Relaxed point defects in Ba2ZnO3 (C2/c)

Each is one defect in a periodic cell, named by the atoms that it adds and removes. Nearby atoms may have rearranged, and its site needn't be the most stable one. Unless it was free, the lattice is the bulk crystal's, which may come from another functional.

One O vacancy (Ba24O35Zn12), relaxed in r2SCAN:
71
Lattice="-8.7738 -5.6872 -0.0266 -8.7738 5.6872 -0.0266 -16.7868 0 -12.615" pbc="T T T"
O -21.323 -1.133 -12.195
O -24.289 4.584 -12.206
O -27.016 -1.111 -12.051
Ba -24.054 -1.199 -11.778
Ba -29.858 -1.165 -11.659
Ba -18.275 -1.177 -11.672
O -23.816 -3.736 -10.957
O -20.888 1.921 -10.958
O -26.79 2.005 -10.988
Ba -21.161 -3.365 -10.704
Ba -24.132 2.347 -10.733
Ba -18.297 2.273 -10.728
Zn -21.225 0.007 -10.57
Zn -15.325 0.024 -10.565
Zn -26.763 0.028 -10.359
O -19.932 -1.039 -9.461
O -28.606 -0.013 -9.488
O -22.896 -0.013 -9.514
O -16.977 0.05 -9.475
O -22.795 4.648 -9.515
Zn -24.738 0.028 -8.643
Zn -18.628 0.024 -8.384
Zn -12.729 0.007 -8.379
Ba -21.567 2.323 -8.272
Ba -18.595 -3.34 -8.243
Ba -15.657 2.273 -8.221
O -21.839 -3.766 -8.018
O -24.711 2.005 -8.014
O -18.912 1.952 -8.019
Ba -21.643 -1.165 -7.343
Ba -15.679 -1.177 -7.277
Ba -18.673 4.488 -7.198
O -24.485 -1.111 -6.951
O -18.439 -1.103 -6.77
O -12.631 -1.133 -6.754
O -21.728 1.11 -5.924
O -15.842 1.139 -5.873
O -10.022 1.115 -5.853
Ba -15.725 -4.523 -5.47
Ba -18.635 1.171 -5.392
Ba -12.78 1.178 -5.366
O -15.409 -1.937 -4.651
O -12.509 3.742 -4.675
O -9.561 -1.932 -4.595
Ba -18.65 -2.332 -4.419
Ba -12.821 -2.35 -4.391
Ba -15.733 3.37 -4.421
Zn -21.563 -0.029 -4.31
Zn -15.704 -0.019 -4.267
Zn -9.859 -0.002 -4.217
O -11.513 -4.63 -3.192
O -17.357 -0.021 -3.194
O -11.506 -0.041 -3.151
O -5.662 -0.041 -3.183
O -14.428 1.058 -3.169
O -8.584 1.097 -3.167
Zn -19.01 -0.019 -2.121
Zn -13.152 -0.029 -2.078
Zn -7.309 -0.002 -2.117
Ba -16.064 -2.332 -1.968
Ba -13.12 3.337 -1.97
Ba -10.208 -2.317 -1.94
O -13.432 -1.945 -1.685
O -7.606 -1.932 -1.739
O -10.532 3.751 -1.709
Ba -16.079 1.171 -0.996
Ba -4.387 1.178 -0.968
Ba -10.216 1.165 -0.891
O -10.099 -4.549 -0.488
O -12.987 1.11 -0.463
O -7.145 1.115 -0.481
